Relaxed structures from a DFT study of Ta(NMe2)5 adsorbed on Ru(0001), with a full layer of H in fcc hollows

They can include metastable forms and reference structures, such as a clean host or a free molecule. Learned potentials proposed many of the starting structures, and made any amorphous part.

A slab (C10H46N5Ru64Ta), relaxed in r2SCAN+rVV10 with the first 32 atoms held:
126
Lattice="10.788 0 0 -5.394 9.3427 0 0 0 31" pbc="T T F"
Ru 0 1.557 5
Ru 2.697 1.557 5
Ru 5.394 1.557 5
Ru 8.091 1.557 5
Ru -1.349 3.893 5
Ru 1.349 3.893 5
Ru 4.045 3.893 5
Ru 6.743 3.893 5
Ru -2.697 6.229 5
Ru 0 6.229 5
Ru 2.697 6.229 5
Ru 5.394 6.229 5
Ru -4.045 8.564 5
Ru -1.349 8.564 5
Ru 1.349 8.564 5
Ru 4.045 8.564 5
Ru 1.349 0.779 7.126
Ru 4.045 0.779 7.126
Ru 6.743 0.779 7.126
Ru 9.44 0.779 7.126
Ru 0 3.114 7.126
Ru 2.697 3.114 7.126
Ru 5.394 3.114 7.126
Ru 8.091 3.114 7.126
Ru -1.349 5.45 7.126
Ru 1.349 5.45 7.126
Ru 4.045 5.45 7.126
Ru 6.743 5.45 7.126
Ru -2.697 7.786 7.126
Ru 0 7.786 7.126
Ru 2.697 7.786 7.126
Ru 5.394 7.786 7.126
Ru 0.006 1.555 9.232
Ru 2.702 1.555 9.234
Ru 5.398 1.554 9.234
Ru 8.096 1.555 9.232
Ru -1.344 3.89 9.234
Ru 1.353 3.891 9.229
Ru 4.05 3.89 9.23
Ru 6.748 3.89 9.231
Ru -2.692 6.226 9.233
Ru 0.004 6.225 9.231
Ru 2.702 6.225 9.234
Ru 5.399 6.226 9.233
Ru -4.04 8.562 9.231
Ru -1.344 8.562 9.233
Ru 1.354 8.561 9.231
Ru 4.051 8.562 9.23
Ru 1.356 0.774 11.34
Ru 4.052 0.772 11.338
Ru 6.752 0.771 11.339
Ru 9.447 0.775 11.335
Ru 0.009 3.111 11.338
Ru 2.703 3.112 11.337
Ru 5.402 3.113 11.336
Ru 8.098 3.111 11.337
Ru -1.341 5.445 11.338
Ru 1.356 5.444 11.338
Ru 4.054 5.445 11.339
Ru 6.75 5.445 11.339
Ru -2.69 7.781 11.339
Ru 0.008 7.783 11.334
Ru 2.703 7.782 11.333
Ru 5.403 7.781 11.334
H 0.013 0.001 12.369
H 8.096 0.008 12.374
H -1.326 2.327 12.364
H 1.363 2.327 12.378
H 6.739 2.317 12.365
H 4.051 2.355 12.354
H -2.684 4.674 12.376
H 0.007 4.664 12.377
H 2.707 4.669 12.378
H 5.406 4.664 12.38
H -4.035 7.001 12.376
H -1.346 7.001 12.368
H 1.364 6.998 12.364
H 4.06 6.991 12.36
H -2.703 9.327 12.373
H 0.032 9.33 12.369
H 4.05 0.82 14.22
H 7.989 2.909 14.393
H 4.293 8.566 14.369
H 5.449 1.868 14.484
H 0.277 6.502 14.473
H 2.821 7.602 14.547
H 8.962 1.495 14.822
H -0.689 7.948 14.798
C 4.571 1.443 14.972
C 3.687 7.989 15.087
H 3.874 2.26 15.222
C 8.44 2.357 15.235
C -0.194 7.101 15.268
H 4.309 7.136 15.405
H -1.609 3.036 15.689
H -0.96 6.458 15.73
H 6.234 3.66 15.788
H 1.986 5.815 15.923
N 4.939 0.68 16.132
H -2.27 8.922 16.142
H -0.293 0.55 16.241
N 7.432 1.951 16.189
N 0.788 7.54 16.237
N 3.281 8.801 16.205
C 6.69 3.12 16.632
Ta 6.805 0.08 16.707
C 1.515 6.384 16.737
C 3.762 0.177 16.811
C 4.439 9.318 16.907
H 7.363 3.828 17.138
H 3.147 1.01 17.183
H 5.895 2.843 17.326
H 0.828 5.698 17.254
H 5.037 8.494 17.324
H 2.295 6.683 17.439
H 9.537 0.63 17.728
H -1.36 8.891 17.66
N 6.779 0.12 18.688
H 7.809 1.945 18.865
H 0.354 7.644 18.911
C 7.365 1.175 19.495
C 0.785 8.436 19.521
H 6.606 1.647 20.134
H 8.148 0.775 20.154
H 1.533 7.988 20.19
H -0.01 8.859 20.151

A slab (C10H46N5Ru64Ta), relaxed in r2SCAN+rVV10 with the first 32 atoms held:
126
Lattice="10.788 0 0 -5.394 9.3427 0 0 0 31" pbc="T T F"
Ru 0 1.557 5
Ru 2.697 1.557 5
Ru 5.394 1.557 5
Ru 8.091 1.557 5
Ru -1.349 3.893 5
Ru 1.349 3.893 5
Ru 4.045 3.893 5
Ru 6.743 3.893 5
Ru -2.697 6.229 5
Ru 0 6.229 5
Ru 2.697 6.229 5
Ru 5.394 6.229 5
Ru -4.045 8.564 5
Ru -1.349 8.564 5
Ru 1.349 8.564 5
Ru 4.045 8.564 5
Ru 1.349 0.779 7.126
Ru 4.045 0.779 7.126
Ru 6.743 0.779 7.126
Ru 9.44 0.779 7.126
Ru 0 3.114 7.126
Ru 2.697 3.114 7.126
Ru 5.394 3.114 7.126
Ru 8.091 3.114 7.126
Ru -1.349 5.45 7.126
Ru 1.349 5.45 7.126
Ru 4.045 5.45 7.126
Ru 6.743 5.45 7.126
Ru -2.697 7.786 7.126
Ru 0 7.786 7.126
Ru 2.697 7.786 7.126
Ru 5.394 7.786 7.126
Ru 0.006 1.554 9.233
Ru 2.702 1.555 9.236
Ru 5.399 1.554 9.232
Ru 8.096 1.555 9.234
Ru -1.343 3.89 9.232
Ru 1.354 3.89 9.233
Ru 4.05 3.891 9.229
Ru 6.747 3.891 9.23
Ru -2.693 6.226 9.231
Ru 0.005 6.226 9.232
Ru 2.702 6.226 9.232
Ru 5.4 6.226 9.235
Ru -4.04 8.563 9.228
Ru -1.343 8.562 9.231
Ru 1.354 8.562 9.232
Ru 4.051 8.562 9.233
Ru 1.356 0.772 11.339
Ru 4.055 0.773 11.341
Ru 6.749 0.773 11.339
Ru 9.448 0.773 11.339
Ru 0.008 3.109 11.336
Ru 2.705 3.111 11.337
Ru 5.401 3.111 11.335
Ru 8.098 3.112 11.338
Ru -1.343 5.444 11.335
Ru 1.358 5.446 11.341
Ru 4.054 5.443 11.335
Ru 6.752 5.445 11.34
Ru -2.692 7.783 11.335
Ru 0.01 7.784 11.336
Ru 2.703 7.784 11.335
Ru 5.405 7.784 11.337
H 4.083 6.994 12.349
H 8.103 0.017 12.369
H 1.375 2.318 12.368
H 4.059 2.324 12.371
H 6.751 2.332 12.374
H 9.424 2.317 12.361
H -2.682 4.663 12.381
H 0.02 4.694 12.357
H 2.695 4.678 12.376
H 5.405 4.669 12.374
H -4.035 7 12.376
H -1.341 7.002 12.354
H 1.338 6.982 12.368
H -5.39 9.339 12.382
H -2.684 9.337 12.379
H 0.012 9.336 12.381
H -0.089 3.006 14.144
H 2.684 7.812 14.149
H 4.062 3.857 14.531
H -0.861 4.524 14.621
H 3.41 6.256 14.568
H -1.525 6.928 14.639
H 2.469 3.123 14.75
H 0.084 7.648 14.793
C -0.543 3.549 14.994
C 3.131 7.229 14.975
H -1.436 2.97 15.28
C 3.367 3.442 15.277
H 4.046 7.768 15.266
C -0.794 7.334 15.356
H 3.859 2.555 15.705
H -1.26 8.224 15.808
H 1.093 1.693 15.856
H 1.51 9.083 15.877
N 0.384 3.681 16.085
H 4.948 5.361 16.123
N 2.214 7.091 16.074
H -2.34 5.394 16.242
N 3.052 4.42 16.296
N -0.446 6.349 16.356
C 0.709 2.377 16.629
C 1.904 8.391 16.636
Ta 1.309 5.383 16.723
C 4.283 4.927 16.883
C -1.656 5.836 16.981
H -0.188 1.906 17.056
H 2.81 8.854 17.053
H 1.464 2.453 17.413
H 4.838 4.113 17.371
H 1.162 8.309 17.432
H -2.202 6.647 17.483
H 4.076 5.696 17.629
H -1.422 5.071 17.723
N 1.338 5.375 18.706
H 2.701 3.784 18.884
H -0.017 6.966 18.938
C 2.112 4.449 19.514
C 0.591 6.296 19.545
H 1.455 3.837 20.147
H 2.8 4.99 20.179
H -0.075 5.751 20.228
H 1.269 6.903 20.16

A slab (C10H46N5Ru64Ta), relaxed in r2SCAN+rVV10 with the first 32 atoms held:
126
Lattice="10.788 0 0 -5.394 9.3427 0 0 0 31" pbc="T T F"
Ru 0 1.557 5
Ru 2.697 1.557 5
Ru 5.394 1.557 5
Ru 8.091 1.557 5
Ru -1.349 3.893 5
Ru 1.349 3.893 5
Ru 4.045 3.893 5
Ru 6.743 3.893 5
Ru -2.697 6.229 5
Ru 0 6.229 5
Ru 2.697 6.229 5
Ru 5.394 6.229 5
Ru -4.045 8.564 5
Ru -1.349 8.564 5
Ru 1.349 8.564 5
Ru 4.045 8.564 5
Ru 1.349 0.779 7.126
Ru 4.045 0.779 7.126
Ru 6.743 0.779 7.126
Ru 9.44 0.779 7.126
Ru 0 3.114 7.126
Ru 2.697 3.114 7.126
Ru 5.394 3.114 7.126
Ru 8.091 3.114 7.126
Ru -1.349 5.45 7.126
Ru 1.349 5.45 7.126
Ru 4.045 5.45 7.126
Ru 6.743 5.45 7.126
Ru -2.697 7.786 7.126
Ru 0 7.786 7.126
Ru 2.697 7.786 7.126
Ru 5.394 7.786 7.126
Ru 0.007 1.554 9.231
Ru 2.702 1.555 9.235
Ru 5.399 1.554 9.23
Ru 8.096 1.555 9.229
Ru -1.343 3.891 9.234
Ru 1.353 3.89 9.229
Ru 4.05 3.891 9.233
Ru 6.746 3.89 9.228
Ru -2.692 6.226 9.234
Ru 0.005 6.226 9.23
Ru 2.702 6.226 9.234
Ru 5.399 6.226 9.233
Ru -4.041 8.562 9.234
Ru -1.344 8.562 9.232
Ru 1.354 8.561 9.234
Ru 4.05 8.561 9.232
Ru 1.357 0.774 11.341
Ru 4.052 0.772 11.336
Ru 6.753 0.776 11.336
Ru 9.445 0.771 11.331
Ru 0.011 3.112 11.337
Ru 2.701 3.11 11.339
Ru 5.405 3.113 11.334
Ru 8.094 3.109 11.333
Ru -1.339 5.447 11.339
Ru 1.355 5.445 11.338
Ru 4.053 5.446 11.341
Ru 6.749 5.445 11.336
Ru -2.688 7.782 11.34
Ru 0.006 7.78 11.337
Ru 2.707 7.781 11.338
Ru 5.4 7.781 11.34
H 9.435 2.337 12.343
H 8.098 0.01 12.367
H 1.364 2.323 12.379
H 4.047 2.345 12.353
H 6.755 2.328 12.38
H -2.676 4.663 12.358
H 0.008 4.668 12.378
H 2.706 4.668 12.377
H 5.398 4.661 12.374
H -4.035 7.002 12.375
H -1.339 7.002 12.38
H 1.349 6.994 12.367
H 4.064 6.996 12.378
H -5.381 9.338 12.373
H -2.694 9.334 12.377
H 0.029 9.328 12.362
H 4.542 0.889 14.297
H -0.436 2.592 14.39
H 2.609 7.994 14.361
H 9.625 0.981 14.5
H 5.256 2.49 14.53
H 6.871 4.754 14.475
H 1.021 8.666 14.758
H -2.33 4.076 14.865
C 4.741 1.678 15.044
C -0.651 1.754 15.076
C 1.916 8.219 15.188
C 7.558 4.508 15.3
H 0.328 1.359 15.396
H 3.755 2.042 15.376
H 1.649 7.252 15.641
H -2.968 5.461 15.784
H 4.464 8.303 15.777
H 5.013 4.42 15.885
N 5.524 1.181 16.144
H -0.822 8.628 16.135
N 9.34 2.178 16.196
N 6.939 3.592 16.236
N 2.532 9.104 16.154
H -0.518 4.082 16.306
C 3.78 8.513 16.613
Ta 7.429 1.666 16.691
C 5.691 4.168 16.713
C 4.825 0.107 16.822
C -0.764 3.217 16.941
H 3.584 7.554 17.114
H 3.88 0.473 17.25
H 0.184 2.837 17.35
H 5.889 5.102 17.26
H 4.293 9.172 17.315
H 5.171 3.481 17.382
H 0.034 9.034 17.631
H -1.374 3.576 17.771
N 7.414 1.617 18.671
H 2.179 8.868 18.82
H 7.254 3.698 18.924
C 7.499 0.402 19.462
C 7.317 2.789 19.521
H 6.612 0.289 20.101
H 8.379 0.423 20.12
H 6.426 2.736 20.163
H 8.193 2.868 20.18

A slab (C10H46N5Ru64Ta), relaxed in r2SCAN+rVV10 with the first 32 atoms held:
126
Lattice="10.788 0 0 -5.394 9.3427 0 0 0 31" pbc="T T F"
Ru 0 1.557 5
Ru 2.697 1.557 5
Ru 5.394 1.557 5
Ru 8.091 1.557 5
Ru -1.349 3.893 5
Ru 1.349 3.893 5
Ru 4.045 3.893 5
Ru 6.743 3.893 5
Ru -2.697 6.229 5
Ru 0 6.229 5
Ru 2.697 6.229 5
Ru 5.394 6.229 5
Ru -4.045 8.564 5
Ru -1.349 8.564 5
Ru 1.349 8.564 5
Ru 4.045 8.564 5
Ru 1.349 0.779 7.126
Ru 4.045 0.779 7.126
Ru 6.743 0.779 7.126
Ru 9.44 0.779 7.126
Ru 0 3.114 7.126
Ru 2.697 3.114 7.126
Ru 5.394 3.114 7.126
Ru 8.091 3.114 7.126
Ru -1.349 5.45 7.126
Ru 1.349 5.45 7.126
Ru 4.045 5.45 7.126
Ru 6.743 5.45 7.126
Ru -2.697 7.786 7.126
Ru 0 7.786 7.126
Ru 2.697 7.786 7.126
Ru 5.394 7.786 7.126
Ru 0.006 1.554 9.233
Ru 2.702 1.554 9.234
Ru 5.399 1.555 9.235
Ru 8.096 1.554 9.234
Ru -1.343 3.891 9.233
Ru 1.354 3.889 9.228
Ru 4.051 3.891 9.231
Ru 6.748 3.889 9.232
Ru -2.691 6.226 9.23
Ru 0.004 6.226 9.234
Ru 2.702 6.225 9.23
Ru 5.399 6.226 9.234
Ru -4.04 8.562 9.234
Ru -1.342 8.561 9.229
Ru 1.353 8.563 9.231
Ru 4.052 8.561 9.232
Ru 1.356 0.774 11.341
Ru 4.055 0.771 11.339
Ru 6.75 0.775 11.341
Ru 9.449 0.774 11.34
Ru 0.009 3.11 11.336
Ru 2.702 3.111 11.335
Ru 5.405 3.111 11.336
Ru 8.098 3.111 11.339
Ru -1.342 5.446 11.34
Ru 1.36 5.443 11.334
Ru 4.05 5.447 11.338
Ru 6.754 5.445 11.336
Ru -2.686 7.782 11.338
Ru 0.005 7.783 11.337
Ru 2.709 7.781 11.331
Ru 5.401 7.784 11.338
H 1.356 6.987 12.348
H 0.011 0.005 12.377
H 5.407 0.002 12.379
H 8.1 0.001 12.371
H -1.337 2.329 12.375
H 1.365 2.327 12.375
H 4.046 2.316 12.356
H 6.76 2.324 12.376
H -2.688 4.665 12.381
H 0.006 4.674 12.362
H 2.711 4.669 12.381
H 5.402 4.692 12.36
H -4.018 6.995 12.361
H -1.337 6.999 12.379
H 4.048 6.988 12.369
H -2.689 9.335 12.378
H 5.23 3.481 14.286
H 5.472 7.607 14.315
H 0.949 7.741 14.422
H 0.783 3.64 14.522
H 2.713 7.879 14.504
H 3.491 3.331 14.564
H 5.703 5.902 14.726
H 0.598 5.361 14.891
C 4.464 3.281 15.055
C 5.657 6.905 15.146
C 1.797 7.962 15.092
C 0.658 4.369 15.338
H 4.634 2.246 15.395
H 1.677 9.012 15.406
H 6.645 7.166 15.557
H -0.306 4.139 15.818
H 4.363 9.084 15.776
H 1.966 2.196 15.961
N 4.545 4.22 16.142
H 6.665 4.311 16.076
N 4.62 7.008 16.148
N 1.824 7.067 16.221
N 1.753 4.286 16.282
H -0.29 6.942 16.346
C 4.538 8.386 16.608
Ta 3.205 5.651 16.71
C 1.857 2.923 16.779
C 5.841 4.14 16.787
C 0.589 7.162 16.972
H 5.484 8.685 17.083
H 5.994 3.141 17.222
H 0.946 2.65 17.331
H 3.733 8.513 17.333
H 2.712 2.813 17.448
H 0.456 8.179 17.369
H 5.932 4.878 17.585
H 0.582 6.465 17.811
N 3.285 5.672 18.689
H 5.053 6.804 18.804
H 1.531 4.548 18.974
C 4.327 6.327 19.46
C 2.309 5.037 19.557
H 4.857 5.603 20.095
H 3.901 7.095 20.121
H 2.786 4.283 20.199
H 1.833 5.777 20.216

A slab (C10H46N5Ru64Ta), relaxed in r2SCAN+rVV10 with the first 32 atoms held:
126
Lattice="10.788 0 0 -5.394 9.3427 0 0 0 31" pbc="T T F"
Ru 0 1.557 5
Ru 2.697 1.557 5
Ru 5.394 1.557 5
Ru 8.091 1.557 5
Ru -1.349 3.893 5
Ru 1.349 3.893 5
Ru 4.045 3.893 5
Ru 6.743 3.893 5
Ru -2.697 6.229 5
Ru 0 6.229 5
Ru 2.697 6.229 5
Ru 5.394 6.229 5
Ru -4.045 8.564 5
Ru -1.349 8.564 5
Ru 1.349 8.564 5
Ru 4.045 8.564 5
Ru 1.349 0.779 7.126
Ru 4.045 0.779 7.126
Ru 6.743 0.779 7.126
Ru 9.44 0.779 7.126
Ru 0 3.114 7.126
Ru 2.697 3.114 7.126
Ru 5.394 3.114 7.126
Ru 8.091 3.114 7.126
Ru -1.349 5.45 7.126
Ru 1.349 5.45 7.126
Ru 4.045 5.45 7.126
Ru 6.743 5.45 7.126
Ru -2.697 7.786 7.126
Ru 0 7.786 7.126
Ru 2.697 7.786 7.126
Ru 5.394 7.786 7.126
Ru 0.004 1.556 9.236
Ru 2.703 1.556 9.236
Ru 5.399 1.557 9.23
Ru 8.096 1.556 9.233
Ru -1.344 3.89 9.236
Ru 1.355 3.893 9.238
Ru 4.051 3.889 9.234
Ru 6.748 3.89 9.234
Ru -2.694 6.226 9.232
Ru 0.002 6.225 9.227
Ru 2.704 6.226 9.223
Ru 5.401 6.225 9.228
Ru -4.041 8.56 9.237
Ru -1.343 8.56 9.24
Ru 1.353 8.564 9.23
Ru 4.048 8.558 9.236
Ru 1.36 0.781 11.335
Ru 4.05 0.772 11.34
Ru 6.751 0.757 11.345
Ru 9.446 0.777 11.331
Ru 0.012 3.109 11.343
Ru 2.701 3.105 11.341
Ru 5.404 3.107 11.34
Ru 8.098 3.109 11.345
Ru 6.752 5.445 11.339
Ru -1.323 5.456 11.344
Ru 1.355 5.464 11.302
Ru 4.037 5.455 11.337
Ru -2.683 7.784 11.34
Ru 0.023 7.771 11.31
Ru 2.688 7.771 11.306
Ru 5.4 7.78 11.343
H -1.345 2.339 12.377
H 1.361 2.334 12.393
H 4.063 2.331 12.379
H 6.753 2.327 12.381
H -2.685 4.667 12.373
H 0.013 4.689 12.38
H 2.709 4.683 12.362
H 5.397 4.666 12.355
H -1.318 6.993 12.383
H 4.042 6.989 12.384
H 6.743 7.004 12.381
H -5.383 9.325 12.353
H -2.672 9.333 12.376
H 0.028 9.325 12.376
H 2.682 9.319 12.374
H 1.32 7.316 13.792
H 4.904 8.128 14.047
H 4.203 3.982 14.249
H 1.433 0.121 14.337
H 6.451 5.303 14.348
H 2.15 5.892 14.391
H -0.473 1.191 14.473
H 8.774 0.372 14.709
C 1.539 6.74 14.703
H -3.696 7.816 14.886
N 5.074 8.478 15.001
C 9.79 0.452 15.084
H 0.586 6.368 15.103
C -4.258 8.725 15.087
H 1.183 9.321 15.181
C 4.104 4.192 15.319
C 6.228 5.312 15.422
H 3.044 4.257 15.562
N 4.798 5.428 15.669
N 2.235 7.574 15.672
H 4.539 3.351 15.875
H 6.605 4.377 15.856
H 6.778 6.135 15.879
H 9.787 0.783 16.126
C 1.437 8.721 16.064
H -4.02 9.112 16.077
Ta 3.91 6.976 16.463
H 0.494 8.402 16.529
H 7.369 0.018 16.767
H 0.885 6.301 17.323
H -3.972 7.362 17.569
H 1.158 4.607 17.756
N 2.878 5.832 17.769
N 4.831 7.965 17.923
C 1.461 5.644 17.97
C 6.221 7.891 18.314
H -4.127 8.89 18.444
H 3.389 3.924 18.522
H 4.705 5.106 18.529
C 3.63 4.986 18.677
H 2.96 8.571 18.676
H 1.175 5.851 19.013
C 4.017 8.583 18.951
H 9.704 0.287 19.114
H 6.328 7.358 19.271
H 3.403 5.22 19.728
H 4.112 8.05 19.908

A slab (C10H46N5Ru64Ta), relaxed in rev-vdW-DF2 with the first 32 atoms held:
126
Lattice="10.8452 0 0 -5.4226 9.3922 0 0 0 31.1643" pbc="T T F"
Ru 0 1.565 5.027
Ru 2.711 1.565 5.027
Ru 5.423 1.565 5.027
Ru 8.134 1.565 5.027
Ru -1.356 3.914 5.027
Ru 1.356 3.914 5.027
Ru 4.066 3.914 5.027
Ru 6.779 3.914 5.027
Ru -2.711 6.262 5.027
Ru 0 6.262 5.027
Ru 2.711 6.262 5.027
Ru 5.423 6.262 5.027
Ru -4.066 8.609 5.027
Ru -1.356 8.609 5.027
Ru 1.356 8.609 5.027
Ru 4.066 8.609 5.027
Ru 1.356 0.783 7.164
Ru 4.066 0.783 7.164
Ru 6.779 0.783 7.164
Ru 9.49 0.783 7.164
Ru 0 3.131 7.164
Ru 2.711 3.131 7.164
Ru 5.423 3.131 7.164
Ru 8.134 3.131 7.164
Ru -1.356 5.479 7.164
Ru 1.356 5.479 7.164
Ru 4.066 5.479 7.164
Ru 6.779 5.479 7.164
Ru -2.711 7.827 7.164
Ru 0 7.827 7.164
Ru 2.711 7.827 7.164
Ru 5.423 7.827 7.164
Ru 0.005 1.563 9.281
Ru 2.716 1.563 9.281
Ru 5.427 1.563 9.28
Ru 8.139 1.563 9.281
Ru -1.351 3.911 9.283
Ru 1.359 3.911 9.279
Ru 4.072 3.911 9.282
Ru 6.784 3.91 9.279
Ru -2.706 6.259 9.281
Ru 0.005 6.258 9.279
Ru 2.717 6.258 9.281
Ru 5.427 6.258 9.28
Ru -4.062 8.607 9.281
Ru -1.351 8.607 9.281
Ru 1.361 8.607 9.28
Ru 4.072 8.607 9.279
Ru 1.363 0.779 11.397
Ru 4.073 0.777 11.394
Ru 6.785 0.779 11.397
Ru 9.497 0.78 11.395
Ru 0.008 3.127 11.399
Ru 2.715 3.128 11.396
Ru 5.431 3.128 11.394
Ru 8.14 3.126 11.396
Ru -1.348 5.475 11.398
Ru 1.362 5.474 11.395
Ru 4.074 5.476 11.398
Ru 6.784 5.475 11.396
Ru -2.704 7.822 11.398
Ru 0.006 7.824 11.393
Ru 2.718 7.821 11.392
Ru 5.429 7.821 11.395
H -1.344 2.348 12.441
H 1.367 2.339 12.448
H 6.78 2.33 12.443
H 4.072 2.364 12.421
H -2.699 4.696 12.44
H 0.007 4.691 12.446
H 2.721 4.691 12.445
H 5.432 4.688 12.446
H -4.058 7.039 12.444
H -1.348 7.04 12.445
H 1.371 7.039 12.432
H 4.077 7.043 12.444
H -5.401 9.381 12.433
H -2.716 9.379 12.439
H 0.028 9.383 12.438
H 2.703 9.389 12.427
H 4.023 0.774 14.315
H 9.655 0.308 14.399
H 5.217 2.053 14.646
H 7.412 3.623 14.66
H 0.856 6.757 14.683
H 3.045 8.401 14.671
H 8.656 2.405 15.036
H -0.383 8.005 14.97
C 4.407 1.465 15.099
C 3.84 8.985 15.156
H 3.565 2.148 15.344
H 4.682 8.304 15.403
C 7.972 3.136 15.484
C 0.268 7.275 15.468
H -0.368 6.502 15.947
H 8.573 3.933 15.97
H 5.544 3.958 16.081
H 2.683 6.47 16.149
H -2.168 8.749 16.206
N 8.767 0.276 16.327
N 4.871 0.748 16.262
H -0.465 1.673 16.362
N 7.068 2.501 16.429
N 1.141 7.92 16.435
C 3.778 0.04 16.907
Ta 6.811 0.515 16.881
C 6.105 3.485 16.913
C 9.842 0.962 17.023
C 2.088 6.941 16.958
H 3.02 0.755 17.285
H 10.592 0.233 17.39
H 6.626 4.299 17.453
H 1.549 6.124 17.478
H 5.378 3.025 17.597
H 2.786 7.404 17.67
H -1.286 8.831 17.754
H 9.463 1.527 17.886
N 6.78 0.525 18.874
H 7.559 2.479 19.076
H 0.571 7.966 19.073
C 7.218 1.643 19.699
C 0.89 8.81 19.697
H 6.395 2.003 20.346
H 0.035 9.12 20.329
H 8.051 1.339 20.363
H 1.691 8.457 20.376

A slab (C10H46N5Ru64Ta), relaxed in vdW-DF2 with the first 32 atoms held:
126
Lattice="11.1785 0 0 -5.5893 9.6809 0 0 0 32.1222" pbc="T T F"
Ru 0 1.613 5.181
Ru 2.795 1.613 5.181
Ru 5.589 1.613 5.181
Ru 8.384 1.613 5.181
Ru -1.398 4.034 5.181
Ru 1.398 4.034 5.181
Ru 4.191 4.034 5.181
Ru 6.987 4.034 5.181
Ru -2.795 6.455 5.181
Ru 0 6.455 5.181
Ru 2.795 6.455 5.181
Ru 5.589 6.455 5.181
Ru -4.191 8.874 5.181
Ru -1.398 8.874 5.181
Ru 1.398 8.874 5.181
Ru 4.191 8.874 5.181
Ru 1.398 0.807 7.384
Ru 4.191 0.807 7.384
Ru 6.987 0.807 7.384
Ru 9.782 0.807 7.384
Ru 0 3.227 7.384
Ru 2.795 3.227 7.384
Ru 5.589 3.227 7.384
Ru 8.384 3.227 7.384
Ru -1.398 5.647 7.384
Ru 1.398 5.647 7.384
Ru 4.191 5.647 7.384
Ru 6.987 5.647 7.384
Ru -2.795 8.068 7.384
Ru 0 8.068 7.384
Ru 2.795 8.068 7.384
Ru 5.589 8.068 7.384
Ru 0.007 1.611 9.566
Ru 2.8 1.611 9.566
Ru 5.595 1.611 9.565
Ru 8.389 1.611 9.565
Ru -1.391 4.031 9.568
Ru 1.402 4.031 9.564
Ru 4.197 4.031 9.567
Ru 6.993 4.031 9.565
Ru -2.789 6.451 9.567
Ru 0.005 6.45 9.565
Ru 2.8 6.451 9.567
Ru 5.595 6.45 9.566
Ru -4.186 8.871 9.566
Ru -1.392 8.871 9.566
Ru 1.403 8.871 9.565
Ru 4.198 8.871 9.563
Ru 1.405 0.804 11.748
Ru 4.197 0.801 11.742
Ru 6.995 0.803 11.749
Ru 9.788 0.805 11.742
Ru 0.009 3.224 11.75
Ru 2.798 3.225 11.747
Ru 5.598 3.226 11.745
Ru 8.389 3.223 11.746
Ru -1.39 5.645 11.749
Ru 1.404 5.642 11.747
Ru 6.992 5.643 11.748
Ru 0.006 8.065 11.743
Ru 2.801 8.063 11.743
Ru 5.596 8.062 11.744
Ru 4.2 5.645 11.75
Ru -2.787 8.064 11.75
H 8.38 0.001 12.765
H -1.385 2.416 12.767
H 1.405 2.414 12.777
H 4.195 2.431 12.752
H 6.987 2.407 12.772
H -2.787 4.843 12.768
H 0.004 4.837 12.776
H 2.802 4.838 12.774
H 5.597 4.834 12.777
H -4.185 7.258 12.773
H -1.393 7.257 12.773
H 1.411 7.256 12.762
H 4.199 7.259 12.771
H -5.577 9.677 12.761
H -2.795 9.674 12.772
H 0.019 9.676 12.766
H 4.203 0.924 14.909
H 10.246 0.023 14.983
H 5.562 2.049 15.045
H 8.233 3.48 15.02
H 0.609 7.095 15.044
H 3.291 8.582 15.075
H 9.314 2.174 15.52
H -0.465 8.431 15.477
C 4.734 1.604 15.595
C 4.108 9.02 15.649
H 4.02 2.401 15.861
C 8.678 2.974 15.888
C 0.15 7.633 15.885
H 4.81 8.217 15.928
H 6.3 4.062 16.288
H 2.527 6.556 16.33
H -1.873 3.717 16.404
H -0.502 6.915 16.406
N 9.186 0.037 16.832
N 5.217 0.898 16.783
N 7.629 2.452 16.785
N 1.185 8.166 16.791
H -2.112 9.336 16.921
H -0.264 1.288 17.018
C 6.742 3.573 17.168
C 2.067 7.049 17.199
Ta 7.197 0.469 17.293
C 4.085 0.334 17.539
C 10.3 0.597 17.616
H 7.317 4.338 17.709
H 1.482 6.285 17.731
H 5.932 3.231 17.812
H 3.42 1.138 17.887
H 2.862 7.396 17.857
H 5.374 9.473 17.966
H -1.157 9.457 18.409
H 9.933 1.14 18.487
N 7.175 0.477 19.314
H 7.829 2.484 19.535
H 0.926 8.153 19.537
C 7.531 1.639 20.152
C 1.21 9.004 20.153
H 8.364 1.39 20.825
H 6.679 1.944 20.776
H 2.046 8.704 20.8
H 0.363 9.259 20.805
